Relaxed structures: amorphous SiO2/HfO2 with an oxide layer of 75% Nd and 25% Ta

Each slab has the added oxide between SiO2 below and HfO2 above. Learned potentials melted, quenched and relaxed it. DFT then relaxed only its middle, for up to 12 steps.

A slab (Hf24Nd6O110Si24Ta2), relaxed in r2SCAN:
166
Lattice="10.5 0 0 0 10.5 0 0 0 29" pbc="T T F"
O 9.89 1.242 5.119
O 2.17 0.05 5.16
O 4.675 0.869 5.185
O 7.197 1.579 5.362
O 4.207 8.718 5.521
O 5.341 3.475 5.64
Si 0.76 0.581 5.812
Si 3.661 10.243 5.79
Si 5.706 1.906 5.905
O 4.379 6.017 5.899
O 2.787 3.875 6.001
Si 8.631 1.666 6.112
Si 4.265 4.461 6.354
Si 4.683 7.5 6.511
O 0.191 9.733 6.519
O 1.183 1.843 6.737
O 8.65 3.185 6.701
O 0.354 4.46 6.67
O 6.298 7.531 6.773
Si 1.56 3.396 6.949
O 8.454 5.859 7.076
Si 9.352 4.511 7.305
O 8.646 0.603 7.354
O 3.704 10.429 7.415
O 5.608 1.663 7.522
Si 7.62 7.162 7.66
O 8.622 8.437 7.657
Si 9.533 9.768 7.661
O 3.813 7.754 7.867
O 4.452 4.374 7.978
Si 4.726 0.668 8.445
O 2.054 3.38 8.494
O 9.582 4.357 8.901
Si 3.196 4.409 9.025
O 2.502 5.872 9.054
O 6.905 6.976 9.138
O 10.267 9.869 9.083
Si 3.072 7.366 9.236
O 5.737 10.223 9.324
O 3.799 1.395 9.522
O 1.881 8.345 9.653
O 4.353 7.389 10.243
Si 0.785 9.403 10.268
Si 5.942 7.191 10.406
O 3.762 4.091 10.473
Si 9.571 4.716 10.498
O 8.011 5.134 10.579
O 1.675 0.221 10.659
O 0.155 5.875 10.807
Si 3.131 0.811 10.883
Si 5.715 10.001 10.94
O 6.365 8.54 11.234
O 6.346 3.164 11.482
O 5.928 5.969 11.524
O 10.426 9.006 11.543
O 4.181 10.171 11.451
Si 6.923 4.684 11.655
O 6.627 0.525 11.815
O 9.63 3.648 11.795
O 3.09 2.043 11.878
Si 3.109 3.657 11.899
O 1.654 4.286 12.062
Si 1.15 5.843 12.151
O 2.411 6.786 12.375
Si 6.597 1.971 12.584
O 4.109 4.267 13.013
O 8.153 2.042 13.131
O 7.602 4.634 13.121
Si 8.855 3.569 13.265
O 0.044 5.977 13.346
Nd 9.441 9.977 13.317
Nd 4.465 6.707 13.553
O 5.557 1.987 13.821
O 2.49 2.639 14.188
O 0.323 0.788 14.475
O 6.043 8.274 14.625
O 9.979 8.243 14.742
Ta 4.173 3.306 14.82
O 9.314 3.647 14.8
Si 10.171 6.619 14.771
O 2.947 10.082 14.806
O 5.285 4.851 15.113
O 8.629 6.194 15.157
Nd 5.275 10.39 15.264
O 7.973 10.357 15.267
Ta 2.015 1.153 15.353
O 3.681 7.04 15.571
O 0.68 6.096 15.922
O 4.003 1.812 16.004
O 3.078 4.364 16.11
Nd 7.806 8.188 16.064
Nd 9.287 1.609 16.177
O 1.055 2.581 16.399
Hf 8.215 4.797 16.581
Nd 2.252 8.466 16.683
O 7.313 2.931 16.771
Hf 4.474 5.773 16.86
O 1.473 0.197 17.028
Hf 1.284 4.435 16.994
O 6.546 5.841 17.017
O 4.373 9.896 17.274
O 9.769 3.937 17.573
O 8.692 6.508 17.853
O 0.342 8.247 17.86
O 2.869 6.462 18.117
O 5.224 7.429 18.081
O 9.524 0.412 18.181
O 4.727 3.891 18.231
O 6.535 0.582 18.537
Hf 6.51 2.77 18.629
O 1.767 4.084 18.869
Hf 1.028 0.219 19.002
Hf 6.808 6.56 18.952
Hf 4.444 0.109 19.086
O 7.572 4.528 19.059
O 2.766 1.426 19.175
O 7.886 8.431 19.232
O 2.647 9.236 19.214
Hf 9.806 7.496 19.252
Hf 8.257 0.088 19.615
Hf 3.396 3.299 19.591
Hf 9.538 3.698 19.594
Hf 3.818 7.503 19.566
O 8.086 2.167 19.761
O 0.174 2.014 20.01
O 5.094 2.058 20.026
O 10.252 5.602 20.026
O 5.195 5.881 20.083
O 5.151 9.028 20.099
O 10.31 9.359 20.106
O 3.867 0.338 21.679
O 9.117 0.335 21.672
O 3.876 3.831 21.678
O 9.127 3.825 21.674
O 3.869 7.34 21.682
O 9.121 7.335 21.675
O 1.145 0.336 21.873
O 6.395 0.334 21.875
O 1.155 3.833 21.866
O 6.404 3.833 21.866
O 1.147 7.335 21.873
O 6.396 7.336 21.876
Hf 0.033 2.084 22.158
Hf 5.283 2.085 22.161
Hf 0.038 5.58 22.157
Hf 5.287 5.582 22.163
Hf 0.032 9.085 22.159
Hf 5.28 9.086 22.167
Hf 2.616 0.336 23.263
Hf 7.868 0.333 23.259
Hf 2.62 3.833 23.261
Hf 7.871 3.83 23.257
Hf 2.618 7.335 23.264
Hf 7.871 7.333 23.26
O 3.911 2.085 23.636
O 9.161 2.08 23.632
O 3.915 5.584 23.631
O 9.166 5.579 23.625
O 3.91 9.09 23.639
O 9.162 9.085 23.63
O 1.469 2.088 23.688
O 6.721 2.086 23.687
O 1.474 5.582 23.686
O 6.727 5.581 23.687
O 1.469 9.085 23.686
O 6.722 9.084 23.689

A slab (Hf24Nd6O110Si24Ta2), relaxed in r2SCAN:
166
Lattice="10.5 0 0 0 10.5 0 0 0 30" pbc="T T F"
O 2.688 8.373 5.475
O 5.634 8.903 5.515
O 8.114 7.74 5.572
O 8.917 5.226 5.807
O 0.233 7.231 5.797
O 9.83 2.774 6.02
O 2.514 5.866 6.145
O 7.098 3.295 6.224
Si 9.237 6.753 6.235
Si 4.132 8.754 6.177
O 1.936 1.716 6.295
Si 1.753 7.309 6.322
Si 7.04 8.724 6.319
O 4.581 2.198 6.485
Si 8.638 3.799 6.521
O 4.945 4.82 6.466
O 7.721 10.191 6.538
Si 0.407 1.832 6.847
O 3.812 10.216 6.785
O 10.269 0.332 6.891
Si 5.612 3.394 6.889
Si 3.354 1.25 6.996
Si 3.883 5.871 7.04
O 4.424 7.41 7.065
Si 8.854 0.055 7.651
O 6.888 8.104 7.841
O 9.16 6.843 7.858
O 1.863 7.658 7.942
O 8.757 3.938 8.147
O 0.353 2.418 8.385
O 8.46 1.379 8.501
O 5.71 3.415 8.493
O 3.043 1.366 8.565
O 3.432 5.638 8.595
Si 8.254 7.881 8.712
O 9.001 9.326 8.695
Si 9.342 2.672 8.979
Si 2.546 6.866 9.22
Si 6.065 3.63 10.046
O 1.427 5.924 10.005
Si 2.68 1.268 10.133
O 7.244 4.713 10.214
O 1.3 0.414 10.261
O 7.993 7.684 10.279
O 3.095 7.857 10.354
O 9.266 3.096 10.533
O 6.492 2.153 10.615
O 7.843 10.315 10.678
O 2.651 2.72 10.902
O 3.772 0.459 11.025
O 4.827 4.187 10.963
O 9.58 5.721 11.049
Si 8.547 4.459 11.198
Si 8.481 8.922 11.236
O 10.094 9.109 11.277
Si 0.657 5.76 11.421
Si 7.071 0.945 11.506
Si 0.793 10.142 11.592
Si 3.74 3.419 11.899
Si 2.715 7.862 11.966
O 5.903 0.054 12.286
O 1.367 6.945 12.316
O 1.975 9.288 12.31
O 0.742 4.502 12.444
Si 4.398 0.643 12.526
O 0.393 0.784 12.651
O 4.625 2.293 12.721
O 7.952 4.341 12.66
O 7.909 8.571 12.693
O 7.915 1.348 12.807
O 3.983 7.5 12.822
O 3.152 4.355 13.076
Nd 6.141 6.989 13.438
O 3.721 0.1 13.826
Si 1.643 4.339 13.809
Hf 7.585 10.176 14.123
Nd 6.792 3.149 14.233
O 1.333 2.824 14.351
Ta 0.25 1.215 14.485
O 9.535 9.988 14.642
O 6.249 8.82 14.712
O 6.471 5.401 14.942
O 1.416 5.414 14.99
Nd 0.925 8.433 15.029
O 6.425 0.94 15.091
O 9.186 2.169 15.052
O 1.352 0.206 15.547
Nd 4.659 10.233 15.85
O 3.065 8.35 15.955
O 4.197 5.613 16.439
O 6.931 3.109 16.567
O 9.22 5.003 16.653
Hf 8.952 3.134 16.795
O 0.479 7.874 17.131
Ta 3.987 7.222 17.166
O 5.518 8.383 17.161
Nd 6.581 5.301 17.286
Nd 0.973 5.221 17.352
O 0.307 2.878 17.5
O 5.304 0.329 18.376
O 2.591 0.067 18.498
O 2.534 7.194 18.496
O 7.754 7.287 18.512
O 0.049 0.13 18.575
O 7.801 0.117 18.625
O 2.517 3.47 18.582
O 8.175 3.263 18.692
Hf 1.184 8.936 18.682
Hf 1.342 1.77 18.839
Hf 6.591 8.961 18.841
O 5.444 3.718 18.874
O 5.02 6.562 18.855
Hf 6.493 1.959 19.012
O 10.229 5.415 19.523
O 10.278 8.575 20.022
Hf 3.956 0.114 20.059
Hf 9.169 0.119 20.097
Hf 3.834 3.528 20.057
Hf 8.945 6.992 20.07
O 10.379 2.029 20.221
Hf 9.266 3.764 20.231
Hf 3.746 7.167 20.216
O 5.072 8.88 20.173
O 5.082 1.786 20.446
O 2.522 8.862 20.538
O 2.581 1.78 20.567
O 7.814 1.756 20.644
O 2.982 5.33 20.64
O 7.819 8.878 20.603
O 7.907 5.304 20.687
O 3.788 0.076 22.274
O 9.038 0.077 22.273
O 3.784 3.586 22.271
O 9.035 3.578 22.274
O 3.79 7.078 22.271
O 9.038 7.08 22.271
O 1.262 0.079 22.469
O 6.512 0.078 22.465
O 1.259 3.579 22.469
O 6.509 3.579 22.468
O 1.265 7.081 22.463
O 6.514 7.08 22.47
Hf 2.375 1.829 22.758
Hf 7.626 1.829 22.757
Hf 2.377 5.33 22.755
Hf 7.626 5.329 22.757
Hf 2.381 8.83 22.757
Hf 7.63 8.829 22.758
Hf 5.046 0.077 23.855
Hf 10.293 0.077 23.857
Hf 5.038 3.579 23.855
Hf 10.289 3.578 23.857
Hf 5.043 7.079 23.857
Hf 10.296 7.079 23.853
O 3.749 1.835 24.226
O 8.998 1.83 24.23
O 3.746 5.332 24.232
O 8.999 5.332 24.228
O 3.754 8.828 24.231
O 9.005 8.83 24.231
O 0.939 1.828 24.284
O 6.189 1.827 24.28
O 0.939 5.329 24.278
O 6.188 5.328 24.282
O 0.945 8.828 24.28
O 6.195 8.83 24.283

A slab (Hf24Nd6O110Si24Ta2), relaxed in r2SCAN:
166
Lattice="10.5 0 0 0 10.5 0 0 0 30" pbc="T T F"
O 8.064 9.692 5.403
O 6.904 7.275 5.644
O 8.141 2.042 5.844
O 1.685 6.778 5.914
O 9.667 7.594 5.918
O 1.143 9.414 5.908
O 4.306 6.373 6.04
Si 8.178 8.204 6.108
O 1.596 1.596 6.222
O 2.412 4.269 6.282
Si 8.206 0.493 6.398
Si 0.683 7.931 6.442
O 10.346 3.455 6.597
Si 2.838 5.842 6.568
Si 5.647 7.048 6.696
Si 0.858 0.258 6.79
O 9.749 0.4 6.912
Si 1.409 3.101 6.855
Si 8.802 3.103 6.921
O 8.108 4.556 7.096
O 5.395 8.51 7.426
O 6.993 0.261 7.493
O 7.948 8.412 7.729
O 6.148 6.028 7.845
O 0.767 7.976 8.072
O 2.857 6.079 8.162
Si 6.639 9.309 8.161
O 8.52 2.298 8.317
O 1.36 10.481 8.313
O 1.627 2.932 8.442
Si 7.375 5.182 8.413
O 4.119 3.797 8.719
Si 0.899 9.18 9.163
O 6.852 3.969 9.347
Si 3.577 5.244 9.335
Si 2.861 3.057 9.499
O 8.239 6.079 9.509
Si 7.788 2.697 9.695
O 6.213 9.495 9.682
O 4.565 6.292 9.991
O 2.22 8.704 10.015
O 6.814 1.522 10.161
O 10.162 9.528 10.155
O 3.317 1.715 10.296
O 2.549 4.438 10.365
Si 6.581 0.09 10.81
O 8.899 2.978 10.825
Si 8.09 6.484 11.104
O 6.602 7.067 11.401
Si 5.045 6.645 11.483
Si 2.739 8.72 11.52
O 9.09 7.677 11.569
Si 9.348 9.299 11.583
O 7.838 10.007 11.597
Si 3.78 1.024 11.697
O 5.288 0.311 11.792
O 4.224 8.075 11.838
O 2.843 10.25 12.043
O 8.341 5.201 12.073
Si 9.05 3.742 12.255
O 0.173 4.041 12.449
O 1.62 7.982 12.413
O 4.687 5.476 12.461
O 3.658 2.059 12.889
O 10.012 9.981 12.854
O 8.527 2.816 13.466
Si 0.896 4.496 13.813
Si 1.597 7.635 13.979
O 0.859 6.144 14.059
O 2.406 4.066 14.152
Nd 5.231 9.096 14.191
Nd 9.761 1.103 14.458
O 5.926 7.014 14.461
Nd 4.272 5.402 14.611
O 3.119 7.63 14.558
Ta 3.486 2.079 14.816
O 1.538 1.73 14.921
O 5.126 3.088 15.001
O 10.478 3.908 15.029
O 0.768 8.499 15.057
O 3.913 0.294 15.18
O 7.012 9.103 15.66
O 7.994 0.898 16.093
O 8.043 5.69 16.053
Nd 10.047 6.702 16.141
Nd 7.122 3.467 16.217
Hf 6.598 7.108 16.313
Ta 1.13 3.171 16.502
O 3.005 2.969 16.579
O 5.445 5.361 16.637
Nd 2.599 9.189 16.582
O 4.758 8.256 16.687
O 10.425 1.772 16.8
Si 7.821 9.96 16.905
O 8.979 8.665 16.965
O 0.68 5.011 17.167
O 1.356 7.657 18.106
O 6.64 9.863 18.141
O 8.891 0.015 18.422
O 6.353 3.517 18.37
O 3.648 10.066 18.373
O 8.992 3.303 18.485
O 6.554 6.937 18.476
O 0.982 10.356 18.512
O 1.134 3.099 18.581
Hf 5.187 5.202 18.689
O 9.433 6.701 18.656
O 3.934 6.868 18.751
Hf 4.974 8.634 18.802
Hf 10.154 8.745 18.808
Hf 10.176 1.541 18.883
Hf 10.209 4.865 19.014
O 3.568 4.564 19.583
Hf 2.312 7.037 19.947
Hf 7.498 3.234 20.049
Hf 2.444 10.37 20.033
Hf 7.774 6.825 20.116
Hf 7.479 10.43 20.061
O 3.515 1.533 20.167
Hf 2.456 3.104 20.167
O 8.723 8.654 20.233
O 8.765 1.596 20.345
O 8.711 5 20.394
O 1.08 5.213 20.429
O 3.489 8.632 20.406
O 0.935 1.521 20.543
O 6.291 1.561 20.506
O 6.211 5.179 20.474
O 0.923 8.546 20.495
O 6.206 8.68 20.499
O 2.11 3.354 22.168
O 7.365 3.35 22.176
O 2.114 6.849 22.167
O 7.365 6.844 22.172
O 2.11 10.347 22.167
O 7.359 10.353 22.174
O 4.835 3.35 22.361
O 10.086 3.354 22.372
O 4.838 6.85 22.369
O 10.086 6.853 22.364
O 4.833 10.352 22.369
O 10.079 10.35 22.359
Hf 0.695 1.6 22.647
Hf 0.699 8.603 22.649
Hf 5.95 1.602 22.659
Hf 0.701 5.104 22.653
Hf 5.952 5.099 22.655
Hf 5.948 8.601 22.655
Hf 3.362 3.349 23.751
Hf 8.613 3.351 23.762
Hf 3.362 6.849 23.755
Hf 8.615 6.85 23.757
Hf 3.359 10.35 23.754
Hf 8.613 10.349 23.756
O 2.063 1.6 24.12
O 7.316 1.604 24.135
O 2.064 5.105 24.13
O 7.316 5.1 24.134
O 2.066 8.602 24.124
O 7.319 8.6 24.126
O 4.504 1.604 24.18
O 9.758 1.596 24.175
O 4.506 5.096 24.174
O 9.76 5.105 24.18
O 4.508 8.599 24.18
O 9.761 8.603 24.177

A slab (Hf24Nd6O110Si24Ta2), relaxed in r2SCAN:
166
Lattice="10.5 0 0 0 10.5 0 0 0 30" pbc="T T F"
O 3.106 8.949 5.419
O 0.48 10.253 5.448
O 5.95 8.423 5.57
O 4.925 0.256 5.899
O 8.492 9.428 6.006
O 8.967 1.576 6.148
Si 4.584 9.181 6.096
Si 1.683 9.349 6.142
O 7.892 6.78 6.245
Si 9.61 0.079 6.326
Si 7.364 8.308 6.414
O 0.907 7.991 6.535
O 6.48 2.259 6.662
O 8.209 4.13 6.838
O 10.202 5.732 6.957
Si 5.309 1.259 7.103
Si 8.014 2.541 7.07
Si 8.597 5.654 7.189
O 3.987 2.076 7.472
O 2.145 10.183 7.454
Si 0.682 6.831 7.613
O 4.511 8.769 7.691
O 10.131 0.107 7.884
O 2.105 6.207 7.985
O 7.072 8.589 7.997
Si 1.116 0.447 8.447
O 5.833 0.377 8.366
O 1.533 2.036 8.432
O 8.243 2.182 8.642
Si 5.747 9.278 8.636
Si 3.064 2.583 8.67
O 3.358 4.165 8.738
O 8.265 6.064 8.739
O 0.012 7.313 9.018
Si 2.675 5.5 9.305
Si 9.116 6.994 9.742
O 3.661 1.891 9.994
O 1.294 10.395 9.974
Si 8.084 2.982 10.114
O 1.343 4.942 10.1
O 8.491 8.417 10.203
O 5.895 8.876 10.233
O 3.631 6.328 10.28
O 9.658 3.376 10.421
O 7.008 4.127 10.399
Si 0.554 3.87 11.035
O 9.262 6.13 11.095
O 3.054 8.752 11.142
O 7.626 1.819 11.186
Si 7.227 8.663 11.18
O 1.573 2.648 11.338
Si 2.046 9.982 11.326
Si 3.132 2.204 11.498
Si 3.232 7.207 11.633
O 2.968 0.642 12.062
O 1.724 6.808 12.102
O 7.468 9.924 12.145
Nd 5.599 4.911 12.156
O 7.296 7.366 12.221
O 4.095 3.2 12.256
Si 8.086 0.894 12.377
O 9.708 0.973 12.414
O 0.309 4.536 12.499
Si 8.57 6.329 12.547
O 4.426 6.931 12.618
O 1.012 9.582 12.553
Si 0.81 5.943 13.123
O 7.843 5.107 13.305
Si 0.136 0.151 13.442
O 9.871 6.758 13.484
O 7.623 1.369 13.899
O 1.226 0.941 14.314
O 5.241 0.342 14.358
Nd 3.206 10.094 14.431
O 5.223 5.035 14.538
O 1.595 5.651 14.452
O 9.546 9.99 14.479
Si 6.416 1.128 15.004
O 3.499 2.864 15.487
Nd 8.485 4.364 15.503
O 3.321 8.107 15.497
O 9.618 2.292 15.726
O 6.317 2.609 15.674
Ta 9.075 0.577 16.022
Ta 4.855 3.954 15.968
O 7.143 0.163 16.197
Nd 1.534 6.894 16.213
Nd 5.168 7.158 16.197
Nd 1.572 2.086 16.371
O 3.062 0.299 16.576
O 6.679 5.225 16.638
O 10.254 5.258 16.6
O 3.59 5.446 16.662
O 0.113 10.433 16.762
O 5.231 8.926 18.043
O 5.007 3.726 18.131
O 8.657 1.038 18.173
O 8.562 3.765 18.236
O 1.668 3.73 18.253
O 1.587 8.953 18.332
O 8.65 9.056 18.349
O 5.163 0.953 18.423
O 1.625 6.255 18.449
O 1.58 1.061 18.537
O 5.128 6.31 18.488
O 8.564 6.279 18.493
Hf 3.376 10.275 18.471
Hf 10.278 4.995 18.61
Hf 6.858 10.216 18.599
Hf 3.349 5.007 18.72
Hf 6.894 5.021 18.684
Hf 10.415 10.159 18.804
Hf 8.598 2.37 19.816
Hf 5.094 2.345 19.867
Hf 1.645 7.653 19.941
Hf 5.132 7.701 19.93
Hf 8.612 7.658 19.93
Hf 1.632 2.449 19.957
O 10.336 3.49 20.048
O 3.43 8.788 20.006
O 3.406 3.538 20.146
O 6.813 3.49 20.055
O 6.835 8.824 20.092
O 10.386 8.741 20.242
O 3.384 1.003 20.305
O 6.953 0.968 20.27
O 10.372 6.24 20.334
O 10.274 0.993 20.361
O 3.353 6.263 20.369
O 6.859 6.276 20.383
O 1.613 2.148 22.018
O 5.114 2.147 22.022
O 8.614 2.148 22.022
O 1.615 7.399 22.027
O 5.114 7.395 22.025
O 8.617 7.399 22.024
O 1.617 4.872 22.217
O 5.116 4.869 22.218
O 8.617 4.872 22.222
O 1.617 10.12 22.22
O 5.117 10.119 22.216
O 8.616 10.12 22.218
Hf 3.368 0.733 22.502
Hf 6.868 0.735 22.505
Hf 10.365 0.735 22.503
Hf 3.367 5.986 22.507
Hf 6.867 5.984 22.507
Hf 10.367 5.987 22.509
Hf 1.617 3.397 23.604
Hf 5.116 3.397 23.608
Hf 8.616 3.397 23.608
Hf 1.615 8.649 23.612
Hf 5.116 8.648 23.608
Hf 8.616 8.648 23.609
O 3.366 2.101 23.973
O 6.867 2.101 23.979
O 10.366 2.102 23.975
O 3.366 4.543 24.032
O 6.865 4.542 24.034
O 10.369 4.542 24.032
O 3.368 7.352 23.98
O 6.867 7.352 23.978
O 10.365 7.353 23.983
O 3.367 9.794 24.033
O 6.864 9.793 24.033
O 10.365 9.796 24.032

A slab (Hf24Nd6O110Si24Ta2), relaxed in r2SCAN:
166
Lattice="10.5 0 0 0 10.5 0 0 0 30" pbc="T T F"
O 5.563 3.87 5.466
O 8.309 4.967 5.48
O 2.836 3.386 5.7
O 0.028 6.51 5.739
O 0.514 9.245 5.855
O 0.252 3.848 5.963
O 1.137 1.319 6.157
Si 7.028 4.199 6.168
Si 9.777 5.136 6.202
Si 4.324 3.213 6.342
O 6.629 0.207 6.36
O 9.182 0.542 6.379
O 7.637 2.713 6.376
Si 1.472 2.885 6.436
O 4.456 1.588 6.471
O 4.326 9.26 6.519
Si 0.607 7.782 6.569
Si 0.201 0.11 6.69
Si 5.103 0.162 6.912
Si 7.81 1.194 6.875
O 2.194 7.564 6.888
O 6.644 5.121 7.463
Si 3.623 8.075 7.458
O 4.559 6.758 7.672
O 4.365 4.037 7.764
O 9.522 5.233 7.789
O 10.154 7.907 7.893
O 1.792 2.909 8.028
Si 5.218 5.362 8.231
O 0.399 10.289 8.312
O 5.194 0.178 8.52
O 7.838 1.337 8.477
O 3.38 8.829 8.884
Si 10.381 8.952 9.125
Si 1.411 3.728 9.392
Si 9.351 4.983 9.369
O 1.786 5.353 9.531
O 8.888 9.47 9.643
O 10.3 3.687 9.651
Si 4.355 9.886 9.673
Si 8.296 0.516 9.844
O 5.354 5.44 9.816
O 7.853 4.819 9.92
O 0.94 8.226 10.13
O 9.945 6.252 10.162
O 3.521 0.566 10.36
Si 1.009 6.559 10.419
O 2.096 2.867 10.584
O 9.479 1.16 10.723
Si 6.685 5.598 10.732
O 6.99 0.682 10.815
O 5.164 9.098 10.831
O 6.923 7.18 11.017
Si 2.532 1.437 11.242
O 1.296 0.45 11.544
O 5.26 2.644 11.56
O 1.516 6.528 11.925
Si 5.926 8.128 11.905
Si 6.448 1.627 12.009
Si 10.325 0.947 12.092
O 6.434 4.913 12.166
O 9.324 5.045 12.486
O 3.139 1.864 12.684
O 7.625 2.48 12.732
O 3.465 4.504 12.749
O 4.871 7.244 12.749
O 10.302 2.358 12.839
Si 4.229 3.065 12.776
O 6.823 8.91 13.042
O 5.756 0.717 13.169
O 10.043 10.293 13.226
Nd 1.048 8.372 13.328
Ta 7.983 4.28 13.362
Nd 0.978 4.379 13.393
Hf 4.927 5.574 13.877
Si 6.443 10.061 14.131
O 5.064 3.3 14.165
O 0.465 6.48 14.321
O 6.906 5.455 14.548
O 1.446 2.378 14.72
O 9.039 3.823 14.898
O 7.559 0.358 14.982
Nd 9.614 1.556 15
O 5.263 9.738 15.21
O 3.979 6.171 15.413
O 2.095 8.182 15.486
Nd 5.432 1.765 15.923
O 1.509 4.626 15.885
Si 1.705 3.003 16.169
Ta 1.235 6.602 16.159
Nd 7.974 5.387 16.644
O 10.042 7.158 16.619
Nd 4.379 8.097 16.618
O 3.169 2.587 16.781
O 6.976 3.084 16.781
O 0.414 2.337 16.974
O 6.37 7.034 17.153
O 1.57 6.495 18.04
O 5.257 1.508 18.302
O 1.386 9.232 18.404
O 8.736 4.076 18.543
O 5.357 9.175 18.467
O 8.704 9.206 18.549
O 8.664 1.526 18.598
O 5.211 4.072 18.645
O 8.646 6.653 18.608
O 1.717 3.734 18.74
Hf 10.43 7.873 18.721
Hf 6.954 2.677 18.842
Hf 3.6 2.806 18.8
Hf 7.052 7.992 18.818
Hf 10.326 2.715 18.918
O 3.225 1.096 19.746
O 3.503 6.371 19.921
O 0.179 1.107 20.029
Hf 1.8 5.357 20.014
Hf 5.12 10.446 19.989
Hf 8.689 0.051 20.065
Hf 1.737 10.19 20.08
O 6.849 1.137 20.241
Hf 5.118 5.329 20.212
Hf 8.705 5.336 20.164
O 0.076 6.431 20.19
O 6.751 6.479 20.157
O 3.484 3.87 20.599
O 7.04 3.919 20.551
O 10.336 3.924 20.582
O 10.391 9.092 20.55
O 3.487 9.241 20.616
O 6.965 9.178 20.554
O 1.698 5.068 22.23
O 5.197 5.067 22.23
O 8.699 5.072 22.237
O 1.689 10.318 22.217
O 5.194 10.315 22.216
O 8.692 10.319 22.218
O 1.693 2.541 22.422
O 5.196 2.54 22.419
O 8.695 2.544 22.425
O 1.697 7.788 22.414
O 5.196 7.786 22.415
O 8.696 7.791 22.423
Hf 3.445 3.656 22.711
Hf 6.945 3.658 22.716
Hf 10.446 3.659 22.718
Hf 3.446 8.904 22.697
Hf 6.945 8.904 22.701
Hf 10.447 8.906 22.699
Hf 1.692 1.066 23.805
Hf 5.194 1.066 23.804
Hf 8.692 1.066 23.806
Hf 1.699 6.322 23.812
Hf 5.196 6.32 23.813
Hf 8.698 6.323 23.819
O 3.443 2.214 24.234
O 6.942 2.213 24.238
O 10.443 2.213 24.24
O 3.449 5.025 24.185
O 6.946 5.025 24.191
O 10.454 5.025 24.194
O 3.447 7.47 24.233
O 6.944 7.468 24.234
O 10.45 7.469 24.233
O 3.444 10.273 24.169
O 6.942 10.271 24.173
O 10.441 10.271 24.174
